Relaxed point defects in BaHo2PdO5 (P4/mbm)

Each is one defect in a periodic cell, named by the atoms that it adds and removes. Nearby atoms may have rearranged, and its site needn't be the most stable one. Unless it was free, the lattice is the bulk crystal's, which may come from another functional.

O in place of one Ho atom (Ba8Ho15O41Pd8, charge -2, atomic moments summing to 0.9 μB), loosely relaxed in r2SCAN:
72
Lattice="6.4798 6.4798 -5.8467 6.4798 -6.4798 -5.8467 -6.4798 6.4798 -5.8467" pbc="T T T"
O 3.263 3.238 -14.573
Ho 7.618 4.377 -14.623
Ho 4.41 5.429 -14.619
O 6.509 6.405 -14.632
O 4.194 7.424 -13.298
O 7.36 2.24 -13.234
O 5.587 4.149 -13.23
O 2.374 5.564 -13.202
Pd 9.792 0.048 -11.686
Pd 6.471 3.193 -11.714
Ba 9.698 3.227 -11.711
Ba 0.07 6.364 -11.732
Ba 6.498 6.443 -11.704
Pd 3.319 6.522 -11.712
Ba 3.186 9.689 -11.681
Ba 0.022 12.932 -11.71
Ba 3.157 3.281 -11.57
O 0.899 2.125 -10.276
O -1.145 4.043 -10.279
O 2.359 -0.927 -10.184
O 8.866 -0.915 -10.18
O 4.252 0.834 -10.206
O 7.37 2.262 -10.193
O 5.6 4.157 -10.196
O 2.447 5.634 -10.19
O 4.207 7.467 -10.198
O -0.95 10.638 -10.199
O 10.678 0.962 -10.122
O 0.907 8.833 -10.145
O 0.054 6.693 -9.092
Ho 7.666 -2.12 -8.768
Ho 4.371 -1.154 -8.772
O 6.54 -0.065 -8.777
Ho 2.147 1.196 -8.775
Ho 8.667 1.167 -8.764
Ho 5.419 2.041 -8.771
Ho -0.923 2.192 -8.784
O 3.431 3.084 -8.779
O 9.559 3.28 -8.792
Ho 7.538 4.389 -8.78
Ho -2.188 5.175 -8.752
Ho 4.235 5.236 -8.795
Ho 2.224 7.611 -8.79
Ho -1.203 8.7 -8.774
O 3.241 9.708 -8.776
O 0.149 5.557 -8.307
O 7.454 -4.148 -7.369
O 5.589 -2.344 -7.381
O 2.358 -0.96 -7.359
O 4.23 0.827 -7.369
O 5.591 4.146 -7.385
O -4.189 5.573 -7.371
O 2.469 5.635 -7.365
O -2.241 7.292 -7.421
O 0.895 2.116 -7.273
O 7.374 2.26 -7.345
O 4.207 7.475 -7.343
O -1.23 3.897 -7.248
Ba 3.158 3.276 -5.973
Pd 6.451 -3.302 -5.855
Pd -3.198 6.451 -5.871
Pd 3.264 -0.017 -5.845
Pd -0.035 3.166 -5.841
Pd 6.457 3.211 -5.846
Ba 0.058 6.413 -5.79
O 2.302 -0.894 -4.324
O 4.155 0.927 -4.332
O 0.995 2.358 -4.325
O -0.898 4.136 -4.324
O 0.024 0.026 -2.939
Ho 2.157 1.107 -2.931
Ho -1.062 2.09 -2.922

O in place of one Ho atom (Ba8Ho15O41Pd8, charge -4, atomic moments summing to 0.8 μB), loosely relaxed in r2SCAN:
72
Lattice="6.4798 6.4798 -5.8467 6.4798 -6.4798 -5.8467 -6.4798 6.4798 -5.8467" pbc="T T T"
Ho 7.646 4.356 -14.621
Ho 4.387 5.377 -14.623
O 6.511 6.379 -14.626
O 4.203 7.393 -13.266
O 7.45 2.39 -13.219
O 5.544 4.145 -13.202
O 2.357 5.579 -13.205
Pd 3.257 0.01 -11.696
Pd 9.783 0.029 -11.697
Pd 6.478 3.23 -11.695
Ba 9.698 3.238 -11.722
Ba 6.496 6.448 -11.668
Pd 3.302 6.508 -11.701
Ba 3.207 9.708 -11.67
Ba 3.141 3.261 -11.574
Ba 0.068 6.432 -11.621
O 0.856 2.065 -10.339
O 2.379 -0.932 -10.165
O 8.836 -0.907 -10.195
O 4.261 0.858 -10.195
O 7.46 2.361 -10.177
O 5.553 4.119 -10.174
O 2.408 5.626 -10.188
O 4.21 7.432 -10.198
O 0.962 8.879 -10.175
O -0.944 10.631 -10.203
O 10.674 0.912 -10.131
O 3.297 -3.221 -8.775
O 9.702 -3.188 -8.773
Ho 7.65 -2.123 -8.771
Ho 4.386 -1.11 -8.776
O 6.571 0.028 -8.778
Ho 2.117 1.221 -8.773
Ho 8.684 1.155 -8.771
Ho -0.942 2.097 -8.787
Ho 5.428 2.086 -8.775
O 3.392 3.082 -8.775
O -3.179 3.257 -8.758
Ho 7.646 4.392 -8.774
Ho -1.799 5.271 -8.753
Ho 4.254 5.275 -8.78
O 6.463 6.442 -8.78
O -0.068 6.775 -8.788
Ho 2.043 7.487 -8.778
Ho -1.17 8.666 -8.781
O -0.056 4.07 -8.73
O 5.67 -2.311 -7.452
O 7.445 -4.208 -7.386
O 2.373 -0.942 -7.376
O 4.248 0.854 -7.366
O 7.45 2.352 -7.37
O 5.557 4.123 -7.384
O 2.417 5.636 -7.374
O -2.363 7.476 -7.356
O -4.23 5.599 -7.333
O 4.223 7.442 -7.338
O 0.842 2.064 -7.215
O -1.272 4.435 -6.807
Ba 3.132 3.267 -5.981
Pd 6.452 -3.264 -5.924
Pd 3.257 0.007 -5.857
Pd 6.472 3.23 -5.858
Ba 6.501 6.446 -5.886
Ba 0.08 6.453 -5.912
Pd -0.041 3.228 -5.779
O 5.252 -2.127 -4.815
O 2.263 -0.884 -4.366
O 4.114 1.01 -4.364
O 0.976 2.259 -4.348
O -0.793 4.145 -4.216
Ho 2.187 1.075 -2.935
Ho -1.089 2.095 -2.927

O in place of one Pd atom (Ba8Ho16O41Pd7, charge -2), loosely relaxed in r2SCAN:
72
Lattice="6.4798 6.4798 -5.8467 6.4798 -6.4798 -5.8467 -6.4798 6.4798 -5.8467" pbc="T T T"
Ho 7.61 4.349 -14.618
Ho 4.388 5.357 -14.618
O 6.493 6.455 -14.56
O 3.197 9.69 -14.554
O 7.42 2.333 -13.194
O 5.566 4.132 -13.221
O 2.317 5.53 -13.22
O 4.148 7.366 -13.216
Ba 6.51 0.006 -11.684
Ba 0.054 0.263 -11.694
Ba 2.98 3.188 -11.697
Pd 6.464 3.228 -11.685
Pd 3.242 6.44 -11.699
Ba 6.479 6.448 -11.698
Pd 0.01 9.733 -11.684
Ba 3.231 9.685 -11.68
Ba 0.004 6.388 -11.63
O 2.326 -0.92 -10.171
O 8.839 -0.917 -10.184
O 4.16 0.911 -10.171
O 10.667 0.919 -10.173
O 7.397 2.342 -10.152
O 5.537 4.132 -10.175
O 2.322 5.531 -10.173
O 4.157 7.36 -10.184
O 0.895 8.802 -10.15
O -0.892 10.663 -10.174
O 0.989 2.254 -10.115
O -0.859 4.097 -9.792
Ho 7.656 -2.202 -8.782
Ho 4.331 -1.095 -8.84
O 6.496 0.026 -8.814
Ho -1.083 2.137 -8.795
Ho 5.37 2.108 -8.771
Ho 1.105 4.318 -8.801
Ho 4.363 5.331 -8.773
O 6.48 6.437 -8.828
Ho 2.134 7.612 -8.753
Ho -1.113 8.594 -8.753
O 3.215 9.704 -8.809
Ho 2.106 1.133 -8.746
Ho 8.585 1.103 -8.749
O 3.267 3.226 -8.709
Ho 7.6 4.351 -8.749
Ho -2.101 5.342 -8.684
O 0.029 6.518 -8.707
O 5.643 -2.397 -7.704
O 7.45 -4.213 -7.518
O 2.353 -0.956 -7.357
O 4.195 0.881 -7.358
O 0.866 2.373 -7.38
O 5.587 4.154 -7.373
O 2.354 5.571 -7.369
O 4.189 7.401 -7.375
O 7.384 2.298 -7.347
O -4.184 5.568 -7.346
O -2.329 7.422 -7.345
O -1.033 4.263 -7.135
O 5.712 -2.483 -6.213
Ba 3.273 3.236 -5.853
Pd 3.28 6.477 -5.853
Ba 3.324 -3.245 -5.779
Pd 3.262 -0.025 -5.843
Pd -0.002 3.243 -5.817
Pd -3.231 6.469 -5.84
O 0.992 2.251 -4.419
O 2.344 -0.964 -4.332
O 4.202 0.892 -4.334
O -0.876 4.117 -4.285
Ho 2.149 1.089 -2.962
O 3.285 3.238 -2.982
Ho -1.042 2.067 -2.935

O in place of one Pd atom (Ba8Ho16O41Pd7, charge -1, atomic moments summing to 0.9 μB), loosely relaxed in r2SCAN:
72
Lattice="6.4798 6.4798 -5.8467 6.4798 -6.4798 -5.8467 -6.4798 6.4798 -5.8467" pbc="T T T"
Ho 7.608 4.362 -14.606
Ho 4.405 5.364 -14.617
O 6.494 6.45 -14.578
O 7.425 2.346 -13.194
O 5.557 4.137 -13.2
O 2.309 5.537 -13.22
O 4.149 7.365 -13.219
Ba 0.046 0.235 -11.701
Ba 2.993 3.195 -11.702
Pd 6.454 3.213 -11.678
Pd 3.243 6.442 -11.7
Ba 6.493 6.45 -11.715
Pd 0.019 9.739 -11.68
Ba 3.245 9.686 -11.69
Ba 0.019 6.466 -11.617
O 2.331 -0.928 -10.172
O 8.837 -0.908 -10.187
O 4.165 0.897 -10.168
O 10.657 0.929 -10.171
O 7.369 2.285 -10.152
O 5.534 4.115 -10.165
O 2.314 5.544 -10.174
O 4.155 7.362 -10.183
O 0.937 8.809 -10.158
O -0.875 10.663 -10.164
O 0.967 2.273 -10.106
O -0.874 4.119 -9.832
Ho 4.298 -1.083 -8.872
O 3.278 -3.232 -8.763
Ho 7.702 -2.215 -8.813
O 6.467 -0.046 -8.755
Ho -1.091 2.146 -8.798
Ho 5.346 2.11 -8.757
Ho 1.099 4.334 -8.799
Ho 4.358 5.32 -8.771
O 6.47 6.434 -8.83
Ho 2.089 1.146 -8.743
Ho 8.595 1.107 -8.738
O 3.27 3.224 -8.727
O 9.667 3.204 -8.727
Ho 7.597 4.359 -8.744
Ho -2.108 5.347 -8.697
O 0.034 6.525 -8.719
Ho 2.138 7.613 -8.739
Ho -1.121 8.597 -8.745
O 7.424 -4.191 -7.551
O 5.651 -2.332 -7.609
O 2.352 -0.959 -7.353
O 4.196 0.879 -7.353
O 0.877 2.364 -7.369
O 5.58 4.163 -7.356
O 2.36 5.576 -7.373
O 4.191 7.419 -7.367
O 7.366 2.287 -7.349
O -4.191 5.571 -7.345
O -2.332 7.425 -7.344
O -1.012 4.239 -7.171
O 5.764 -2.534 -6.256
Ba 3.269 3.227 -5.868
Pd 3.279 6.485 -5.852
Ba 3.251 -3.25 -5.778
Pd 3.27 -0.035 -5.844
Pd 0 3.236 -5.815
Pd -3.235 6.471 -5.845
Ba 0.031 6.467 -5.85
O 1.001 2.24 -4.425
O 2.34 -0.968 -4.335
O 4.207 0.892 -4.335
O -0.871 4.11 -4.266
Ho 2.15 1.085 -2.956
Ho -1.031 2.031 -2.961
O 3.287 3.243 -2.981

Ba in place of one O atom (Ba9Ho16O39Pd8, charge +2), loosely relaxed in r2SCAN:
72
Lattice="6.4798 6.4798 -5.8467 6.4798 -6.4798 -5.8467 -6.4798 6.4798 -5.8467" pbc="T T T"
Ho 7.541 4.387 -14.613
Ho 4.295 5.315 -14.594
O 4.044 7.282 -13.599
O 2.226 5.464 -13.283
O 5.508 4.128 -13.179
O 7.271 2.292 -13.114
Ba 3.349 2.872 -11.945
Pd 9.718 -0.003 -11.677
Pd 0.031 3.27 -11.704
Pd 4.24 7.477 -11.657
Ba 0.002 0.02 -11.64
Ba 6.485 -0.038 -11.612
Pd 6.427 3.239 -11.628
Pd 0.001 9.666 -11.628
Ba 2.38 5.616 -10.937
O 8.77 -0.951 -10.188
O 2.285 -0.881 -10.189
O 4.125 0.905 -10.19
O 10.647 0.925 -10.249
O 0.884 2.288 -10.199
O -0.95 4.124 -10.199
O 7.355 2.321 -10.133
O 5.59 4.198 -10.087
O 0.96 8.831 -10.086
O -0.918 10.595 -10.134
O 3.91 7.148 -9.698
O 3.128 3.531 -9.074
O 0.295 6.366 -9.076
Ho 7.548 -2.173 -8.791
Ho 4.306 -1.167 -8.808
O 0.034 -0.028 -8.761
O 6.379 0.007 -8.801
Ho 2.064 1.1 -8.815
Ho -1.159 2.08 -8.816
Ho 5.326 2.148 -8.849
Ho 7.628 4.3 -8.766
Ho -2.14 5.302 -8.816
Ho -1.09 8.565 -8.85
O 3.218 -3.217 -8.716
Ho 8.557 1.055 -8.747
Ho 1.024 4.262 -8.542
Ho 4.511 5.37 -8.502
Ho 2.132 7.75 -8.503
O 7.411 -4.162 -7.376
O 5.559 -2.31 -7.376
O 2.353 -0.923 -7.403
O 4.014 1.063 -7.407
O 0.933 2.312 -7.354
O -0.927 4.172 -7.354
O -4.161 5.592 -7.403
O 2.354 5.593 -7.417
O -2.174 7.252 -7.407
O 7.37 2.266 -7.332
O 5.534 4.029 -7.267
O 4.245 7.483 -7.187
Ba 6.113 0.107 -6.097
Ba 0.213 -0.175 -5.855
Pd 3.201 0.024 -5.877
Ba -3.415 3.456 -5.854
Pd -3.214 6.439 -5.877
Ba 3.261 -3.24 -5.791
Pd -0.069 3.17 -5.839
Ba 3.204 3.243 -5.765
O 2.358 -0.955 -4.343
O 4.146 0.883 -4.343
O 0.87 2.257 -4.339
O -0.982 4.109 -4.339
Ho 2.074 1.065 -2.961
O 3.249 3.137 -2.954
O 3.213 -3.206 -2.913
O 0.025 -0.024 -2.87
Ho -1.15 2.089 -2.913

Ba in place of one O atom (Ba9Ho16O39Pd8, charge +4), loosely relaxed in r2SCAN:
72
Lattice="6.4798 6.4798 -5.8467 6.4798 -6.4798 -5.8467 -6.4798 6.4798 -5.8467" pbc="T T T"
Ho 7.898 3.981 -14.546
Ho 3.981 5.061 -14.546
O 5.696 4.244 -13.296
O 4.245 7.264 -13.295
O 7.445 2.241 -13.204
O 2.242 5.515 -13.204
Pd 3.219 0.019 -11.676
Ba 6.481 -0.001 -11.69
Pd -0.019 3.22 -11.675
Ba 3.225 3.2 -11.673
Pd 6.519 3.246 -11.724
Pd 3.247 6.44 -11.724
Ba 0 6.481 -11.69
Pd 0.018 9.74 -11.676
Ba 3.2 9.734 -11.673
O 8.773 -0.942 -10.156
O 4.186 0.941 -10.156
O 7.423 2.322 -10.183
O 5.592 4.138 -10.202
O -0.942 4.186 -10.156
O 2.321 5.537 -10.183
O 4.138 7.367 -10.202
O 0.942 8.774 -10.157
O 2.229 -0.87 -10.133
O 10.728 0.87 -10.132
O 0.869 2.231 -10.131
O -0.871 10.73 -10.133
Ba 0.001 0 -9.031
Ho 7.442 -2.131 -8.773
Ho 4.393 -1.06 -8.776
O 6.48 0 -8.783
Ho 8.567 1.06 -8.776
Ho 5.517 2.131 -8.775
Ho 1.06 4.393 -8.777
Ho 7.638 4.361 -8.812
Ho 4.361 5.322 -8.813
Ho -2.132 5.517 -8.775
O 0 6.48 -8.783
Ho 2.131 7.443 -8.774
Ho -1.06 8.567 -8.776
Ho 2.499 1.419 -8.698
Ho -1.419 2.499 -8.699
O 3.295 3.322 -8.746
O 9.638 3.295 -8.745
O 7.336 -4.156 -7.396
O 5.547 -2.304 -7.35
O 2.237 -0.785 -7.449
O 4.238 0.966 -7.357
O 0.785 2.235 -7.448
O 7.412 2.303 -7.35
O -0.966 4.238 -7.357
O 5.623 4.156 -7.396
O 2.304 5.548 -7.351
O -4.156 5.624 -7.397
O 4.157 7.336 -7.396
O -2.303 7.413 -7.35
Pd 3.234 0.04 -5.877
Pd -0.039 3.233 -5.877
Ba 3.279 -3.255 -5.826
Ba 3.255 3.28 -5.826
Pd 3.26 6.461 -5.829
Ba 0 0 -5.635
O 2.341 -0.888 -4.356
O 0.888 2.342 -4.356
O 4.157 0.943 -4.336
O -0.943 4.158 -4.336
O 0 0 -2.995
Ho 2.118 1.158 -2.965
Ho -1.158 2.119 -2.966
O -3.159 3.184 -2.899
O 3.185 3.159 -2.898
Ba -0.001 0 -0.452

Ba in place of one O atom (Ba9Ho16O39Pd8, charge +3, atomic moments summing to 1.1 μB), loosely relaxed in r2SCAN:
72
Lattice="6.4798 6.4798 -5.8467 6.4798 -6.4798 -5.8467 -6.4798 6.4798 -5.8467" pbc="T T T"
Ho 7.89 3.969 -14.572
Ho 3.969 5.07 -14.572
O 5.691 4.247 -13.301
O 4.247 7.269 -13.298
O 7.447 2.243 -13.209
O 2.242 5.514 -13.208
Pd 3.224 0.018 -11.675
Pd 9.736 -0.018 -11.674
Pd -0.018 3.224 -11.674
Ba 3.227 3.206 -11.684
Pd 6.517 3.248 -11.726
Pd 3.248 6.443 -11.725
Pd 0.017 9.735 -11.675
Ba 3.205 9.732 -11.684
O 7.426 2.315 -10.182
O 5.585 4.148 -10.2
O 2.313 5.535 -10.184
O 4.148 7.374 -10.201
O 2.219 -0.861 -10.123
O 8.76 -0.95 -10.146
O 4.199 0.948 -10.15
O 10.742 0.86 -10.117
O 0.86 2.22 -10.12
O -0.95 4.199 -10.148
O 0.949 8.76 -10.148
O -0.861 10.742 -10.12
Ba 0 0 -8.944
Ho 7.434 -2.136 -8.768
Ho 4.39 -1.064 -8.776
O 6.48 0 -8.787
Ho 8.57 1.063 -8.776
Ho 5.525 2.136 -8.77
O 3.294 3.324 -8.752
Ho 1.064 4.39 -8.777
Ho 7.635 4.361 -8.804
Ho 4.361 5.325 -8.805
Ho -2.136 5.525 -8.77
O 0 6.48 -8.787
Ho 2.136 7.434 -8.768
Ho -1.064 8.569 -8.775
Ho 2.51 1.411 -8.724
Ho -1.411 2.51 -8.725
O 9.635 3.294 -8.75
O 2.232 -0.789 -7.456
O 0.789 2.232 -7.453
O 7.341 -4.164 -7.402
O 5.538 -2.292 -7.358
O 4.237 0.967 -7.364
O 7.421 2.29 -7.359
O -0.967 4.238 -7.362
O 5.62 4.165 -7.405
O 2.291 5.538 -7.361
O -4.164 5.62 -7.402
O 4.165 7.341 -7.406
O -2.29 7.421 -7.356
Ba 6.478 6.479 -6.254
Pd 3.232 0.037 -5.879
Ba 6.479 0.002 -5.852
Pd -0.036 3.232 -5.878
Ba 0.003 6.479 -5.852
Ba 3.274 -3.255 -5.838
Ba 3.253 3.276 -5.837
Ba 0 0 -5.617
O 2.332 -0.895 -4.352
O 0.895 2.332 -4.353
O 4.165 0.946 -4.334
O -0.945 4.167 -4.337
O 0 0 -2.984
Ho 2.119 1.155 -2.958
Ho -1.155 2.119 -2.959
O -3.156 3.186 -2.906
O 3.186 3.155 -2.904

Ho in place of one O atom (Ba8Ho17O39Pd8, charge +1, atomic moments summing to 4.2 μB), loosely relaxed in r2SCAN:
72
Lattice="6.4798 6.4798 -5.8467 6.4798 -6.4798 -5.8467 -6.4798 6.4798 -5.8467" pbc="T T T"
O 5.774 4.571 -15.811
O 4.576 7.161 -15.806
Ho 6.451 6.457 -14.975
Ho 7.832 4.007 -14.531
Ho 3.993 5.122 -14.527
O 5.762 4.339 -13.276
O 4.342 7.198 -13.267
O 7.472 2.244 -13.159
O 2.239 5.488 -13.158
Ba 3.219 3.118 -11.699
Pd 6.521 3.266 -11.726
Pd 3.266 6.433 -11.723
Ba 3.123 9.732 -11.705
Pd 3.164 -0.03 -11.639
Pd 9.784 0.018 -11.642
Pd 0.022 3.166 -11.635
Pd -0.024 9.786 -11.646
O 7.368 2.281 -10.211
O 5.528 4.137 -10.247
O 2.279 5.584 -10.21
O 4.138 7.422 -10.242
O 8.756 -0.95 -10.058
O 4.187 0.937 -10.058
O -0.943 4.196 -10.055
O 0.947 8.76 -10.06
O 1.868 -0.686 -9.956
O 0.664 1.875 -9.945
Ho 4.414 -1.055 -8.794
O 6.473 -0.002 -8.765
Ho 8.538 1.052 -8.808
O 9.632 3.174 -8.822
O 3.177 3.32 -8.832
Ho 7.612 4.33 -8.841
Ho 1.054 4.417 -8.798
Ho 4.332 5.343 -8.843
O -0.001 6.479 -8.763
Ho -1.054 8.542 -8.803
O -3.19 9.628 -8.81
Ho 7.449 -2.148 -8.738
Ho 2.453 1.341 -8.683
Ho 5.491 2.141 -8.741
Ho -1.345 2.466 -8.681
Ho -2.145 5.499 -8.739
Ho 2.144 7.458 -8.738
O 7.402 -4.178 -7.494
O 5.551 4.17 -7.506
O -4.174 5.548 -7.498
O 4.175 7.402 -7.499
O 5.528 -2.27 -7.421
O 2.173 -0.739 -7.422
O 0.74 2.168 -7.41
O 7.426 2.262 -7.428
O 2.266 5.529 -7.425
O -2.266 7.427 -7.423
O 4.229 1.002 -7.308
O -1.002 4.231 -7.308
Ba 6.475 6.476 -6.319
Ba 3.354 -3.265 -5.853
Pd 3.222 0.039 -5.873
Ba 6.48 0.001 -5.853
Pd -0.045 3.22 -5.87
Ba 3.256 3.354 -5.859
Ba -0.004 6.479 -5.854
Ba 0.006 0.003 -5.672
O 2.35 -0.955 -4.394
O 4.194 0.899 -4.358
O 0.947 2.349 -4.389
O -0.905 4.196 -4.357
O 0.003 -0.003 -3.062
Ho 2.145 1.132 -2.989
Ho -1.136 2.143 -2.992
O -3.155 3.289 -2.976

Ho in place of one O atom (Ba8Ho17O39Pd8, charge +3), loosely relaxed in r2SCAN:
72
Lattice="6.4798 6.4798 -5.8467 6.4798 -6.4798 -5.8467 -6.4798 6.4798 -5.8467" pbc="T T T"
Ho 7.629 4.379 -14.665
O 3.294 3.248 -14.582
Ho 4.493 5.478 -14.64
O 4.09 7.328 -13.366
O 7.341 2.238 -13.254
O 5.635 4.165 -13.259
O 1.911 5.149 -12.612
Ba 3.522 3.03 -11.913
Pd 6.539 3.245 -11.725
Ba 6.414 6.457 -11.729
Ba 3.217 9.653 -11.729
Pd 9.824 0.104 -11.585
Ba 6.519 0.076 -11.502
Pd 3.119 6.358 -11.459
Ho 1.357 4.597 -10.554
O 0.877 2.272 -10.32
O -0.966 4.114 -10.319
O 2.335 -0.878 -10.232
O 4.165 0.952 -10.186
O 10.769 1.049 -10.197
O 7.43 2.319 -10.212
O 5.597 4.096 -10.162
O 0.858 8.834 -10.163
O -0.919 10.668 -10.212
O 4.141 7.379 -10.069
O 8.925 -0.795 -9.963
O 2.828 3.736 -9.137
O 0.495 6.067 -9.136
Ho 4.311 -1.13 -8.821
O 0.053 0.005 -8.811
Ho 2.057 1.107 -8.844
Ho 8.72 1.252 -8.792
Ho -1.095 2.143 -8.795
Ho 5.448 2.12 -8.817
Ho 7.621 4.389 -8.818
Ho -2.131 5.297 -8.845
Ho 4.458 5.437 -8.777
Ho 2.199 7.696 -8.777
Ho -1.118 8.686 -8.817
Ho 7.624 -2.097 -8.666
O 6.489 0.053 -8.736
Ho 1.113 4.352 -7.876
O 7.369 -4.219 -7.45
O 5.502 -2.352 -7.449
O 2.347 -0.858 -7.43
O 4.031 1.141 -7.427
O 7.406 2.395 -7.413
O 5.479 4.1 -7.407
O -4.096 5.587 -7.43
O -2.097 7.27 -7.427
O 0.892 2.211 -7.288
O -1.028 4.131 -7.288
O 4.211 7.45 -7.317
O 2.44 5.68 -7.173
Ba 6.272 0.281 -6.066
Pd 6.284 -3.438 -5.999
Ba 3.211 -3.174 -5.891
Pd 3.21 0.086 -5.9
Pd 6.488 3.298 -5.879
Ba -6.413 6.449 -5.892
Pd -3.153 6.45 -5.9
Pd -0.054 3.185 -5.766
Ba 3.319 3.278 -5.653
O 2.364 -0.907 -4.386
O 4.193 0.924 -4.34
O 0.943 2.353 -4.31
O -0.885 4.182 -4.309
O 3.247 -3.188 -2.965
O 0.043 -0.038 -2.97
Ho 2.112 1.07 -2.975
O -3.277 3.281 -2.97
Ho -1.099 2.141 -2.938

Ho in place of one O atom (Ba8Ho17O39Pd8, charge +5), loosely relaxed in r2SCAN:
72
Lattice="6.4798 6.4798 -5.8467 6.4798 -6.4798 -5.8467 -6.4798 6.4798 -5.8467" pbc="T T T"
Ho 6.468 6.471 -15.263
Ho 7.846 4.04 -14.497
Ho 4.037 5.113 -14.494
O 5.767 4.285 -13.327
O 4.28 7.193 -13.32
O 7.465 2.252 -13.179
O 2.251 5.489 -13.177
Pd 3.151 0.009 -11.661
Ba 6.475 -0.004 -11.656
Pd 9.798 -0.019 -11.662
Pd -0.018 3.151 -11.658
Ba 3.204 3.173 -11.661
Pd 6.518 3.252 -11.722
Pd 3.252 6.436 -11.718
Ba -0.003 6.478 -11.655
Ba 3.176 9.746 -11.664
Pd 0.011 9.8 -11.664
Ba 6.479 6.479 -11.583
O 7.376 2.305 -10.168
O 5.545 4.12 -10.221
O 2.306 5.577 -10.165
O 4.119 7.408 -10.217
O 8.821 -0.894 -10.118
O 1.932 -0.692 -10.134
O 11.006 0.686 -10.133
O 4.127 0.882 -10.116
O 0.679 1.935 -10.129
O -0.891 4.13 -10.116
O 0.887 8.824 -10.12
O -0.702 11.009 -10.138
Ho 7.63 4.337 -8.856
Ho 4.338 5.325 -8.858
O 6.479 6.477 -8.922
O 3.325 -3.204 -8.769
Ho 7.487 -2.141 -8.762
O 6.476 -0.002 -8.754
Ho 5.463 2.135 -8.765
O 9.63 3.191 -8.771
O 3.194 3.325 -8.775
Ho -2.139 5.466 -8.765
O -0.002 6.477 -8.754
Ho 2.136 7.49 -8.763
O -3.199 9.629 -8.762
Ho 4.446 -1.061 -8.714
Ho 8.51 1.055 -8.722
Ho 1.056 4.444 -8.718
Ho -1.059 8.509 -8.719
Ho 2.431 1.364 -8.65
Ho -1.365 2.431 -8.649
O 2.206 -0.72 -7.477
O 0.718 2.203 -7.47
O 7.355 -4.152 -7.425
O 5.598 4.145 -7.43
O -4.151 5.596 -7.428
O 4.145 7.354 -7.428
O 5.599 -2.288 -7.297
O 4.221 0.992 -7.33
O 7.359 2.284 -7.303
O -0.996 4.22 -7.33
O 2.282 5.597 -7.302
O -2.289 7.356 -7.299
Ba 6.477 6.478 -6.454
Pd 3.226 0.039 -5.872
Pd -0.043 3.225 -5.87
Ba 3.298 -3.272 -5.818
Ba 3.266 3.298 -5.82
O 2.36 -0.936 -4.372
O 0.933 2.36 -4.369
O 4.167 0.901 -4.316
O -0.905 4.167 -4.315
Ho 2.136 1.149 -3.005
Ho -1.154 2.136 -3.008

Ho in place of one O atom (Ba8Ho17O39Pd8, charge -1, atomic moments summing to 2.1 μB), loosely relaxed in r2SCAN:
72
Lattice="6.4798 6.4798 -5.8467 6.4798 -6.4798 -5.8467 -6.4798 6.4798 -5.8467" pbc="T T T"
Ho 6.235 6.522 -15.933
O 4.202 7.136 -15.294
O 3.185 9.587 -14.481
Ho 7.655 4.233 -14.404
Ho 4.106 5.122 -14.317
O 6.449 6.385 -13.975
O 2.228 5.558 -13.2
O 7.503 2.274 -13.135
O 5.476 3.92 -13.147
Pd 3.334 6.676 -11.938
Pd 6.486 3.145 -11.661
Ba 0.056 6.474 -11.66
Pd 3.114 0 -11.645
Pd -0.061 3.075 -11.63
Ba 3.127 3.133 -11.632
Ba 6.482 6.47 -11.554
Ba 3.032 9.818 -11.6
Pd 10.321 0.491 -11.524
O 4.211 7.61 -10.404
O 7.463 2.305 -10.164
O 5.462 4.004 -10.211
O 8.642 -0.936 -10.087
O 1.883 -0.78 -10.083
O 2.272 5.576 -10.124
O 0.859 8.855 -10.068
O 4.006 0.905 -10.013
O -0.883 10.843 -10.001
O 0.658 2.023 -9.888
O -0.987 4.083 -9.95
O 6.588 6.352 -9.126
Ho 7.68 4.209 -8.887
Ho 4.181 5.274 -8.939
O 3.212 -3.175 -8.772
Ho 8.496 0.997 -8.764
O 3.119 3.248 -8.809
Ho 1.057 4.391 -8.769
O -0.054 6.512 -8.764
Ho 7.471 -2.125 -8.73
Ho 4.358 -1.032 -8.735
O 6.383 0.049 -8.718
Ho 5.335 2.139 -8.717
Ho -2.132 5.465 -8.691
Ho 2.094 7.496 -8.742
Ho -1.091 8.568 -8.744
Ho 2.182 1.208 -8.507
Ho -1.266 2.361 -8.457
O 4.163 7.232 -7.738
O 7.349 -4.191 -7.562
O 5.474 4.165 -7.492
O -4.12 5.529 -7.506
O 5.516 -2.248 -7.366
O 7.303 2.333 -7.372
O 2.178 5.564 -7.387
O 2.465 -0.908 -7.339
O 0.875 2.464 -7.276
O -2.335 7.433 -7.347
O 4.147 1.092 -7.248
O -1.082 4.269 -7.213
Ba 3.327 -3.135 -5.843
Pd 3.289 0.058 -5.81
Pd -0.095 3.308 -5.794
Pd 6.386 3.33 -5.808
Ba 3.188 3.625 -5.832
Ba 0.119 6.461 -5.828
O 2.482 -1.031 -4.355
O 0.896 2.392 -4.371
O 4.171 0.971 -4.304
O -1.003 4.236 -4.3
Ho 2.2 1.206 -3.102
Ho -1.242 2.251 -3.065
O 3.19 3.198 -2.941
Ba 0.079 -0.032 -1.032
